Relaxed structures from a DFT study of these cases:
- an In vacancy near the interface of amorphous Al2O3 on amorphous In3GaZn2O8
- an In vacancy with added 3 H near the interface of amorphous Al2O3 on amorphous In3GaZn2O8

They can include metastable forms and reference structures, such as a clean host or a free molecule. Learned potentials proposed many of the starting structures, and made any amorphous part.

A periodic cell (Al52Ga10H3In29O158Zn20), relaxed in r2SCAN:
272
Lattice="11 0 0 0 11 0 0 0 26.1985" pbc="T T T"
O 7.537 9.48 0.247
O 0.33 10.071 0.205
In 8.232 3.527 0.402
O 5.534 7.165 0.619
In 2.55 3.748 0.66
Zn 6.944 0.245 0.825
Zn 3.592 0.344 0.779
O 9.211 5.195 1.009
Ga 5.724 5.277 1.057
In 3.459 7.465 1.111
In 9.395 9.118 1.087
O 5.967 3.194 1.156
O 1.309 7.735 1.155
O 3.848 5.223 1.425
In 0.085 6.025 1.422
Zn 0.044 2.397 1.641
O 9.171 2.248 1.708
O 3.268 9.683 1.751
O 3.288 2.034 1.923
Zn 1.331 9.736 1.961
O 1.027 3.97 2.272
O 5.852 0.123 2.437
O 9.455 7.495 2.402
O 0.859 0.782 2.591
O 8.851 10.534 2.571
Zn 8.449 5.744 2.721
In 5.329 2.129 2.808
O 6.516 5.645 2.766
O 3.935 7.272 3.168
Zn 4.137 5.204 3.431
Ga 2.34 1.536 3.489
Zn 8.869 2.752 3.529
Ga 10.303 0.083 3.562
O 0.58 6.504 3.608
O 0.244 9.437 3.63
In 4.282 9.465 3.587
O 7.165 1.986 3.949
O 9.44 4.527 4.018
Ga 10.213 7.732 4.11
O 4.721 3.54 4.215
O 6.155 8.934 4.224
In 7.256 10.719 4.156
O 3.567 0.388 4.304
In 0.652 4.431 4.326
Zn 2.316 7.124 4.299
O 10.059 1.55 4.601
In 6.415 6.898 4.606
O 2.658 5.293 4.829
O 1.789 2.589 4.896
O 8.553 7.151 5.001
O 2.953 8.718 5.226
Zn 1.193 9.502 5.368
O 8.906 10.214 5.512
In 6.329 2.913 5.636
O 6.858 5.024 5.716
O 10.876 8.102 5.888
O 6.351 0.511 6
Zn 4.316 0.529 6.094
In 8.968 5.032 6.065
In 3.161 3.919 6.214
O 0.117 4.856 6.318
O 5.115 6.901 6.267
In 9.163 1.091 6.467
Zn 1.214 1.593 6.527
O 4.546 2.418 6.652
O 8.153 2.987 6.759
In 8.92 8.456 6.804
O 1.258 10.663 6.853
Zn 0.414 6.582 7.091
In 3.87 8.249 7.138
Zn 5.858 5.504 7.383
O 10.654 1.925 7.546
O 9.401 6.481 7.642
O 2.143 2.861 7.735
O 4.308 10.293 7.651
O 1.788 7.777 7.911
O 7.164 8.762 7.858
In 6.426 10.787 8.026
O 4.16 4.772 8.148
Ga 0.966 9.498 8.217
O 8.349 0.577 8.357
In 4.021 2.626 8.747
O 10.188 9.229 8.764
In 7.764 2.836 8.862
O 6.88 4.889 8.93
O 5.951 1.734 8.968
In 0.406 3.04 9.082
Zn 8.703 5.615 9.22
O 4.404 7.924 9.206
O 9.486 3.871 9.696
In 6.538 8.088 9.723
O 1.838 9.676 9.848
Zn 2.244 7.583 9.93
In 3.989 10.103 9.931
O 3.298 1.119 10.01
In 9.302 0.114 10.118
In 4.565 5.398 10.174
O 6.116 10.098 10.192
Ga 10.13 8.108 10.3
O 10.88 1.383 10.407
O 1.854 3.779 10.374
O 8.489 7.241 10.352
O 0.443 6.915 10.593
Zn 1.544 0.474 10.678
O 7.975 1.7 10.849
O 4.637 3.369 10.753
Zn 5.969 1.754 10.96
O 3.081 6.427 11.204
O 6.084 6.542 11.178
O 9.871 9.569 11.489
Ga 3.006 2.796 11.569
In 9.296 2.923 11.827
In 1.386 5.331 11.822
H 5.724 7.155 11.887
O 3.673 9.851 12.02
Zn 8 6.322 12.062
O 2.091 1.367 12.324
O 10.856 4.015 12.45
O 8.008 4.514 12.6
O 5.397 1.244 12.694
Zn 5.374 10.318 12.843
O 2.869 4.102 12.869
O 5.787 8.301 12.951
H 3.349 6.887 13.249
O 10.018 1.391 13.298
H 4.901 8.05 13.316
Ga 9.906 9.023 13.265
O 8.603 7.687 13.355
In 2.416 9.466 13.534
Ga 0.838 1.452 13.608
O 0.592 8.372 13.705
O 3.437 7.563 13.941
O 0.908 5.679 14.037
Ga 5.926 2.068 14.206
Al 10.972 4.228 14.177
O 5.708 3.912 14.259
Al 7.558 4.224 14.282
Zn 3.862 4.432 14.361
O 7.725 2.429 14.505
O 1.289 10.934 14.546
In 7.102 8.434 14.605
O 6.347 10.396 14.632
O 0.913 2.873 14.769
O 9.396 9.924 14.817
Al 0.709 7.108 14.95
O 9.449 4.497 15.055
In 9.157 1.072 15.211
O 7.287 5.73 15.349
O 3.041 9.343 15.634
O 10.158 7.261 15.831
O 5.248 1.549 15.907
O 4.019 5.761 15.873
Al 3.609 7.619 15.876
Al 8.962 5.954 15.992
O 5.578 7.661 15.961
O 1.897 6.89 16.209
Al 1.817 10.498 16.219
Al 6.139 0.03 16.251
O 3 3.512 16.29
Al 9.733 8.969 16.304
Al 5.747 5.835 16.376
Al 1.221 2.626 16.529
O 8.05 8.458 16.626
O 10.38 2.04 16.72
Al 2.349 5.182 16.676
O 7.814 0.377 16.774
O 2.056 1.113 16.854
Al 4.53 2.842 16.943
O 0.276 9.702 16.915
O 0.626 4.319 17.03
O 5.718 4.168 17.205
Al 9.758 3.568 17.393
O 5.474 9.838 17.377
Al 6.506 8.262 17.495
O 8.87 5.152 17.56
O 8.018 2.875 17.827
O 3.824 7.752 17.859
O 6.593 6.395 17.963
Al 7.234 4.445 18.122
O 2.579 10.238 18.191
Al 7.892 1.212 18.331
O 4.196 2.014 18.442
O 2.526 5.307 18.433
Al 4.077 9.402 18.353
Al 2.527 1.116 18.693
Al 0.816 9.621 18.653
O 1.415 2.574 18.762
Al 2.679 6.963 18.949
Al 1.083 4.378 19.072
O 6.45 0.603 19.166
O 10.186 3.496 19.183
O 1.3 8.005 19.158
O 6.788 8.549 19.245
O 10.126 9.104 19.26
O 9.308 0.882 19.353
O 0.015 5.765 19.442
O 0.78 0.212 19.537
Al 10.869 1.85 19.513
Al 7.179 6.816 19.692
O 7.468 4.752 19.874
Al 9.407 5.049 19.947
Al 10.634 7.451 19.906
Al 5.054 1.557 19.965
O 8.893 6.822 20.027
O 4.502 9.376 20.14
Al 6.35 10.008 20.293
Al 9.447 10.358 20.261
O 3.322 0.893 20.392
O 3.396 6.796 20.548
O 1.81 4.318 20.888
O 5.895 6.409 20.871
O 5.88 2.852 20.965
O 7.942 10.223 21.072
O 0.421 1.912 21.253
Al 6.099 4.654 21.324
Al 4.791 7.783 21.303
O 5.536 0.385 21.386
Al 0.931 0.201 21.451
O 2.05 9.834 21.542
Al 3.765 10.502 21.484
O 9.803 4.651 21.63
Al 2.906 5.508 21.64
O 0.114 7.447 21.621
O 10.387 10.416 21.73
O 6.132 8.806 21.969
Al 1.337 3.107 22.084
O 4.325 4.588 22.206
Al 6.471 1.697 22.307
Al 1.665 8.167 22.392
Al 0.07 5.771 22.526
O 3.587 8.28 22.588
O 8.134 2.299 22.689
Al 7.518 9.588 22.663
O 7.145 4.865 22.83
O 1.847 6.311 22.8
O 2.729 2.423 23.002
Al 8.782 4.1 22.974
O 0.601 4.052 23.332
O 3.948 10.922 23.297
O 0.984 0.429 23.427
Al 10.416 10.01 23.43
Al 4.104 3.414 23.52
O 8.942 8.911 23.474
O 6.99 0.094 23.569
O 5.549 2.4 23.689
O 9.777 5.899 23.769
Al 2.617 0.869 23.881
O 0.709 8.815 23.86
O 4.955 6.431 24.079
Al 6.505 5.765 24.24
Al 4.098 7.904 24.218
Al 8.509 1.511 24.264
Al 9.2 7.389 24.425
Al 5.375 10.802 24.359
O 9.799 0.329 24.567
O 9.308 3.362 24.599
O 7.503 7.121 24.844
O 5.342 9.096 24.82
Al 0.04 3.846 24.97
O 3.969 3.391 25.303
Al 0.499 0.608 25.365
O 2.773 8.048 25.351
O 2.32 0.621 25.558
Al 5.649 2.587 25.599
O 6.552 4.608 25.579
Al 0.978 8.41 25.628
O 7.426 1.789 25.657
O 5.155 0.765 25.836
O 10.221 7.778 25.801
Al 6.507 8.218 25.837
O 0.422 2.328 25.867
O 0.989 4.953 25.969

A periodic cell (Al52Ga10H3In29O158Zn20), relaxed in r2SCAN:
272
Lattice="11 0 0 0 11 0 0 0 26.1985" pbc="T T T"
O 7.545 9.482 0.236
O 0.331 10.069 0.205
In 8.239 3.527 0.402
In 2.561 3.761 0.643
O 5.546 7.17 0.617
Zn 6.944 0.242 0.82
Zn 3.59 0.353 0.771
O 9.219 5.194 1.018
O 5.976 3.196 1.148
Ga 5.734 5.282 1.051
In 3.471 7.468 1.107
In 9.396 9.111 1.08
O 1.316 7.735 1.154
O 3.856 5.231 1.418
In 0.089 6.032 1.421
Zn 0.054 2.437 1.623
O 9.186 2.253 1.713
O 3.27 9.687 1.74
O 3.287 2.05 1.906
Zn 1.335 9.72 1.96
O 1.038 4.001 2.268
O 5.852 0.12 2.432
O 9.444 7.501 2.412
O 0.867 0.809 2.563
O 8.848 10.531 2.566
Zn 8.454 5.74 2.729
In 5.332 2.129 2.798
O 6.521 5.648 2.763
O 3.936 7.277 3.169
Zn 4.132 5.201 3.426
Ga 10.323 0.112 3.496
Ga 2.34 1.566 3.477
Zn 8.871 2.744 3.539
O 0.568 6.527 3.621
O 0.237 9.455 3.626
In 4.28 9.48 3.577
O 7.163 1.984 3.941
O 9.44 4.52 4.024
Ga 10.185 7.748 4.127
O 4.72 3.538 4.198
O 6.144 8.942 4.23
In 7.261 10.719 4.162
O 3.566 0.409 4.273
In 0.651 4.453 4.323
Zn 2.312 7.141 4.294
O 10.041 1.511 4.607
In 6.404 6.901 4.591
O 2.662 5.31 4.833
O 1.775 2.604 4.893
O 8.53 7.142 5.016
O 2.934 8.746 5.214
Zn 1.163 9.51 5.378
In 6.319 2.898 5.635
O 8.827 10.175 5.587
O 6.845 5.016 5.71
O 10.828 8.123 5.901
O 6.337 0.528 5.99
Zn 4.303 0.55 6.059
In 8.958 5.007 6.075
In 3.14 3.945 6.234
O 0.115 4.868 6.313
O 5.124 6.932 6.275
In 9.17 1.057 6.481
Zn 1.19 1.624 6.534
O 4.515 2.43 6.63
O 8.144 2.969 6.754
In 8.856 8.423 6.862
O 1.166 10.688 6.855
Zn 0.385 6.597 7.068
In 3.878 8.294 7.121
Zn 5.849 5.498 7.348
O 10.623 1.996 7.535
O 4.288 10.335 7.6
O 9.368 6.447 7.662
O 2.124 2.886 7.753
O 1.762 7.797 7.866
O 7.14 8.738 8.011
In 6.421 10.773 8.003
O 4.189 4.761 8.165
Ga 0.924 9.51 8.218
O 8.361 0.556 8.379
In 4.018 2.601 8.728
O 10.169 9.189 8.809
O 5.962 1.744 8.923
In 7.805 2.778 8.866
O 6.862 4.829 8.931
In 0.386 3.044 9.109
O 4.305 8.066 9.227
Zn 8.656 5.622 9.269
O 9.461 3.869 9.736
Zn 2.318 7.575 9.811
O 1.783 9.694 9.847
In 6.501 8.185 9.95
In 3.932 10.138 9.896
O 3.245 1.12 9.97
In 4.96 5.221 10.146
In 9.305 0.067 10.152
O 6.056 10.249 10.166
Ga 10.175 8.068 10.35
O 10.859 1.376 10.412
O 1.81 3.816 10.411
O 8.541 7.211 10.424
O 0.579 6.948 10.642
Zn 1.521 0.484 10.695
O 4.645 3.271 10.76
Zn 5.977 1.536 10.91
O 7.982 1.651 10.874
O 3.206 6.318 11.079
O 6.055 6.577 11.206
O 9.884 9.523 11.54
Ga 3 2.846 11.578
H 3.712 6.886 11.681
In 9.259 2.914 11.874
In 1.336 5.324 11.858
O 3.673 9.719 11.997
Zn 7.867 6.344 12.117
O 2.112 1.401 12.32
H 5.71 7.895 12.423
O 10.817 4.015 12.512
O 6.293 8.643 12.643
O 5.351 1.223 12.689
O 7.993 4.508 12.658
O 2.891 4.19 12.857
Zn 5.322 10.319 12.859
O 10.041 1.385 13.321
Ga 9.914 8.939 13.303
O 8.685 7.541 13.505
In 2.445 9.385 13.546
Ga 0.863 1.431 13.617
H 3.217 6.636 13.647
O 0.613 8.327 13.747
O 3.505 7.497 13.964
O 0.918 5.662 14.077
Ga 5.931 1.985 14.213
Al 10.983 4.201 14.241
O 5.676 3.831 14.279
Al 7.487 4.174 14.305
Zn 3.837 4.324 14.425
O 7.729 2.388 14.496
O 1.328 10.901 14.521
In 7.133 8.491 14.589
O 6.308 10.415 14.671
O 0.967 2.852 14.778
O 9.392 9.893 14.827
Al 0.711 7.084 15.01
In 9.181 1.053 15.226
O 9.509 4.427 15.221
O 7.291 5.651 15.384
O 3.083 9.339 15.63
O 5.266 1.54 15.942
O 4.042 5.751 15.89
O 10.186 7.242 15.909
Al 3.655 7.619 15.872
O 5.623 7.657 15.932
Al 8.954 5.96 16.02
O 1.934 6.891 16.228
Al 1.848 10.489 16.202
Al 6.151 0.029 16.296
O 3.038 3.505 16.283
Al 9.748 8.957 16.332
Al 5.758 5.828 16.393
Al 1.25 2.611 16.55
O 8.066 8.441 16.633
O 10.414 2.028 16.725
Al 2.385 5.182 16.687
O 7.84 0.361 16.785
O 2.095 1.098 16.84
O 0.303 9.702 16.901
Al 4.559 2.836 16.963
O 0.673 4.324 17.013
O 5.725 4.166 17.237
Al 9.775 3.604 17.303
O 5.493 9.822 17.396
Al 6.523 8.253 17.496
O 8.882 5.184 17.613
O 8.039 2.883 17.782
O 3.86 7.74 17.859
O 6.594 6.402 17.969
Al 7.253 4.439 18.128
O 2.603 10.227 18.188
Al 7.913 1.229 18.325
O 2.554 5.298 18.441
Al 4.095 9.389 18.363
O 4.203 2.01 18.453
Al 0.839 9.62 18.639
Al 2.543 1.102 18.689
O 1.439 2.571 18.724
Al 2.698 6.959 18.942
O 10.212 3.505 19.131
Al 1.093 4.376 19.055
O 1.321 8.006 19.148
O 6.467 0.616 19.157
O 6.809 8.551 19.249
O 10.141 9.108 19.238
O 9.322 0.889 19.347
O 0.041 5.772 19.431
O 0.8 0.218 19.508
Al 10.88 1.858 19.471
Al 7.194 6.818 19.695
O 7.474 4.745 19.877
Al 9.425 5.05 19.901
Al 10.649 7.454 19.892
Al 5.064 1.556 19.97
O 8.909 6.824 20.016
O 4.518 9.372 20.145
Al 9.458 10.36 20.245
Al 6.366 10.01 20.288
O 3.328 0.887 20.397
O 3.411 6.799 20.545
O 1.822 4.313 20.875
O 5.911 6.411 20.873
O 5.889 2.85 20.967
O 7.956 10.229 21.067
O 0.435 1.916 21.218
Al 6.113 4.654 21.318
Al 4.807 7.782 21.307
Al 0.947 0.205 21.421
O 5.549 0.382 21.379
O 2.058 9.831 21.53
Al 3.774 10.495 21.483
O 9.812 4.653 21.598
Al 2.916 5.504 21.627
O 0.123 7.455 21.609
O 10.406 10.418 21.708
O 6.148 8.806 21.972
Al 1.343 3.104 22.068
O 4.336 4.59 22.2
Al 6.486 1.695 22.305
Al 1.674 8.167 22.381
Al 0.074 5.773 22.497
O 3.597 8.284 22.585
O 8.149 2.301 22.683
Al 7.533 9.594 22.659
O 7.157 4.864 22.826
O 1.852 6.309 22.784
O 2.734 2.425 22.995
Al 8.799 4.109 22.955
O 0.6 4.049 23.313
O 3.955 10.925 23.292
O 0.987 0.431 23.409
Al 10.438 10.024 23.413
Al 4.113 3.412 23.509
O 8.961 8.922 23.466
O 6.997 0.098 23.563
O 5.559 2.398 23.685
O 9.782 5.901 23.745
Al 2.618 0.868 23.868
O 0.72 8.818 23.854
O 4.969 6.438 24.076
Al 6.519 5.768 24.232
Al 4.106 7.907 24.215
Al 8.525 1.525 24.261
Al 9.214 7.394 24.409
Al 5.382 10.806 24.353
O 9.811 0.336 24.559
O 9.314 3.37 24.593
O 7.517 7.128 24.832
O 5.345 9.101 24.819
Al 0.048 3.851 24.955
O 3.98 3.397 25.293
O 2.78 8.043 25.348
Al 0.503 0.61 25.365
O 2.321 0.617 25.546
Al 5.659 2.589 25.592
O 6.566 4.616 25.577
Al 0.985 8.409 25.62
O 7.438 1.791 25.653
O 5.161 0.769 25.832
O 10.23 7.769 25.796
Al 6.515 8.22 25.825
O 0.431 2.335 25.857
O 0.992 4.957 25.958

A periodic cell (Al52Ga10H3In29O158Zn20, charge +1, net moment 1 μB), relaxed in r2SCAN:
272
Lattice="11 0 0 0 11 0 0 0 26.1985" pbc="T T T"
O 0.356 10.117 0.206
In 8.292 3.507 0.33
O 7.535 9.462 0.253
In 2.547 3.767 0.619
O 5.57 7.13 0.625
Zn 6.906 0.218 0.818
Zn 3.57 0.372 0.767
O 9.24 5.184 1.004
Ga 5.739 5.24 1.061
In 3.494 7.46 1.11
In 9.404 9.156 1.09
O 5.966 3.186 1.16
O 1.346 7.769 1.178
O 3.857 5.22 1.431
In 0.092 6.074 1.4
Zn 0.057 2.46 1.588
O 9.19 2.257 1.703
O 3.283 9.706 1.737
O 3.299 2.062 1.914
Zn 1.345 9.748 1.953
O 1.055 3.991 2.275
O 9.43 7.515 2.406
O 5.851 0.114 2.454
O 0.871 0.831 2.573
O 8.85 10.565 2.565
Zn 8.455 5.739 2.693
In 5.325 2.134 2.808
O 6.525 5.628 2.781
O 3.957 7.288 3.18
Zn 4.115 5.2 3.425
Ga 10.33 0.134 3.495
Ga 2.349 1.579 3.469
Zn 8.876 2.762 3.51
O 0.575 6.536 3.608
O 0.234 9.471 3.616
In 4.286 9.504 3.563
O 7.17 2 3.937
O 9.449 4.53 4.015
Ga 10.19 7.757 4.098
In 7.265 10.711 4.127
O 4.706 3.543 4.232
O 3.599 0.444 4.283
In 0.656 4.466 4.304
Zn 2.316 7.157 4.277
O 6.126 8.959 4.285
O 10.05 1.532 4.621
In 6.395 6.903 4.572
O 2.653 5.323 4.847
O 1.79 2.61 4.899
O 8.531 7.135 5.005
O 2.916 8.783 5.199
Zn 1.148 9.533 5.369
O 8.86 10.15 5.514
In 6.341 2.922 5.626
O 6.852 5.014 5.731
O 10.851 8.108 5.874
O 6.437 0.576 6.014
In 8.968 5.044 6.043
Zn 4.365 0.563 6.053
In 3.169 3.917 6.2
O 5.102 6.899 6.248
O 0.126 4.841 6.321
In 9.076 1.027 6.412
Zn 1.169 1.643 6.493
O 4.553 2.431 6.662
O 8.197 2.994 6.757
In 8.895 8.42 6.812
O 1.027 10.741 6.839
Zn 0.415 6.59 7.048
In 3.887 8.3 7.074
Zn 5.835 5.493 7.349
O 10.558 2.159 7.43
O 9.396 6.453 7.638
O 4.328 10.334 7.58
O 2.115 2.841 7.745
O 1.778 7.815 7.83
O 7.146 8.758 7.875
In 6.444 10.794 8.016
O 4.187 4.751 8.184
Ga 0.935 9.526 8.206
O 8.402 0.573 8.349
In 4.033 2.616 8.748
O 10.185 9.191 8.779
In 7.819 2.795 8.864
O 6.872 4.863 8.942
O 5.991 1.746 8.951
In 0.435 3.123 9.128
Zn 8.706 5.615 9.238
O 4.346 8.024 9.167
O 9.491 3.861 9.709
Zn 2.345 7.575 9.783
In 6.553 8.119 9.751
O 1.856 9.668 9.798
In 4.005 10.088 9.904
O 3.373 1.092 9.989
O 0.025 1.23 10.018
In 9.341 0.071 10.127
In 4.962 5.269 10.165
O 6.135 10.154 10.171
Ga 10.217 8.088 10.325
O 1.888 3.86 10.382
O 8.583 7.232 10.354
O 0.601 6.943 10.594
Zn 1.638 0.453 10.666
O 8.024 1.646 10.842
O 4.673 3.312 10.783
Zn 5.976 1.57 10.926
O 3.222 6.34 11.089
O 6.114 6.666 11.162
O 9.949 9.563 11.5
Ga 3.024 2.881 11.601
H 3.601 6.846 11.825
In 9.159 2.947 11.94
In 1.356 5.354 11.855
O 3.617 9.821 11.999
Zn 7.931 6.395 12.055
O 2.039 1.461 12.255
H 5.821 7.707 12.271
O 10.836 3.951 12.41
O 7.929 4.564 12.566
O 5.363 1.224 12.684
O 2.867 4.197 12.875
Zn 5.296 10.3 12.907
O 5.769 8.364 13.019
O 10.009 1.36 13.26
Ga 9.911 9.035 13.285
O 8.608 7.703 13.364
Ga 0.834 1.436 13.599
H 4.387 7.715 13.603
In 2.438 9.355 13.564
O 0.588 8.347 13.72
O 0.82 5.681 13.978
O 3.502 7.424 13.95
Al 10.938 4.201 14.144
Ga 5.878 2.106 14.174
O 5.687 3.953 14.222
Zn 3.941 4.767 14.236
Al 7.524 4.262 14.264
O 7.708 2.445 14.396
O 1.328 10.916 14.496
In 7.104 8.444 14.627
O 6.313 10.391 14.648
O 0.89 2.864 14.753
O 9.405 9.94 14.829
O 9.402 4.511 14.97
Al 0.668 7.076 14.953
In 9.12 1.09 15.2
O 7.268 5.747 15.351
O 3.023 9.325 15.647
O 10.133 7.252 15.843
O 5.234 1.579 15.877
O 4.036 5.75 15.938
Al 3.614 7.611 15.895
Al 8.953 5.928 15.976
O 5.582 7.668 15.99
O 1.896 6.847 16.159
Al 1.797 10.494 16.199
Al 6.106 0.05 16.251
O 2.951 3.499 16.34
Al 9.729 8.971 16.316
Al 5.76 5.847 16.425
Al 1.213 2.63 16.522
O 8.044 8.496 16.641
O 10.352 2.045 16.699
Al 2.347 5.161 16.69
O 7.783 0.405 16.76
O 2.017 1.099 16.848
Al 4.507 2.86 16.929
O 0.274 9.693 16.913
O 0.587 4.31 17.044
O 5.727 4.162 17.218
Al 9.759 3.549 17.446
O 5.462 9.854 17.39
O 8.861 5.124 17.534
Al 6.508 8.284 17.509
O 8.019 2.859 17.863
O 3.807 7.755 17.862
O 6.608 6.401 17.985
Al 7.242 4.427 18.14
O 2.572 10.236 18.198
Al 7.889 1.194 18.341
O 4.193 1.99 18.416
O 2.504 5.311 18.441
Al 4.07 9.404 18.366
Al 2.518 1.106 18.682
Al 0.815 9.612 18.655
O 1.4 2.559 18.77
Al 2.679 6.96 18.96
Al 1.08 4.367 19.09
O 6.454 0.585 19.188
O 10.175 3.483 19.232
O 1.295 7.993 19.16
O 6.797 8.555 19.258
O 10.125 9.089 19.265
O 9.307 0.862 19.359
Al 10.867 1.833 19.536
O 0.006 5.744 19.485
O 0.774 0.197 19.552
Al 7.191 6.823 19.703
Al 5.041 1.539 19.941
O 7.48 4.739 19.891
Al 10.641 7.441 19.927
Al 9.406 5.042 20.014
O 8.896 6.817 20.061
O 4.508 9.368 20.152
Al 6.358 10 20.315
Al 9.453 10.341 20.272
O 3.331 0.876 20.383
O 3.416 6.788 20.544
O 5.866 2.848 20.935
O 1.834 4.299 20.879
O 5.908 6.406 20.877
O 7.951 10.21 21.098
O 0.423 1.901 21.271
Al 6.092 4.654 21.313
Al 4.8 7.776 21.305
O 5.534 0.374 21.407
Al 0.931 0.187 21.459
Al 3.765 10.489 21.494
Al 2.925 5.495 21.628
O 0.135 7.434 21.638
O 2.057 9.827 21.557
O 9.769 4.662 21.712
O 10.394 10.396 21.742
O 6.145 8.79 21.977
Al 1.37 3.089 22.079
O 4.342 4.578 22.2
Al 6.424 1.71 22.263
Al 1.686 8.155 22.404
Al 0.12 5.764 22.564
O 3.608 8.277 22.593
O 8.113 2.183 22.677
Al 7.548 9.527 22.673
O 7.148 4.801 22.821
O 1.898 6.312 22.797
Al 8.719 3.916 22.921
O 2.763 2.393 22.978
O 0.672 4.057 23.316
O 3.948 10.899 23.319
O 0.981 0.42 23.443
Al 10.449 9.99 23.442
Al 4.114 3.404 23.513
O 8.979 8.874 23.487
O 7.022 0.017 23.63
O 5.56 2.379 23.683
Al 2.619 0.864 23.884
O 10.035 5.942 23.944
O 0.739 8.804 23.878
O 5.002 6.415 24.078
Al 8.372 1.285 24.234
Al 6.546 5.729 24.236
Al 4.118 7.872 24.216
Al 5.371 10.76 24.375
Al 9.272 7.38 24.473
O 9.788 0.291 24.573
O 9.286 3.438 24.561
O 7.559 7.078 24.844
O 5.361 9.058 24.829
Al 10.992 4.002 24.921
O 3.987 3.396 25.293
Al 0.479 0.676 25.354
O 2.803 8.038 25.36
O 2.304 0.71 25.568
Al 5.66 2.588 25.602
O 6.568 4.569 25.574
Al 1.012 8.437 25.644
O 7.426 1.76 25.66
O 5.155 0.751 25.838
O 0.378 2.415 25.822
Al 6.538 8.175 25.828
O 10.248 7.821 25.867
O 1.02 5.007 25.974
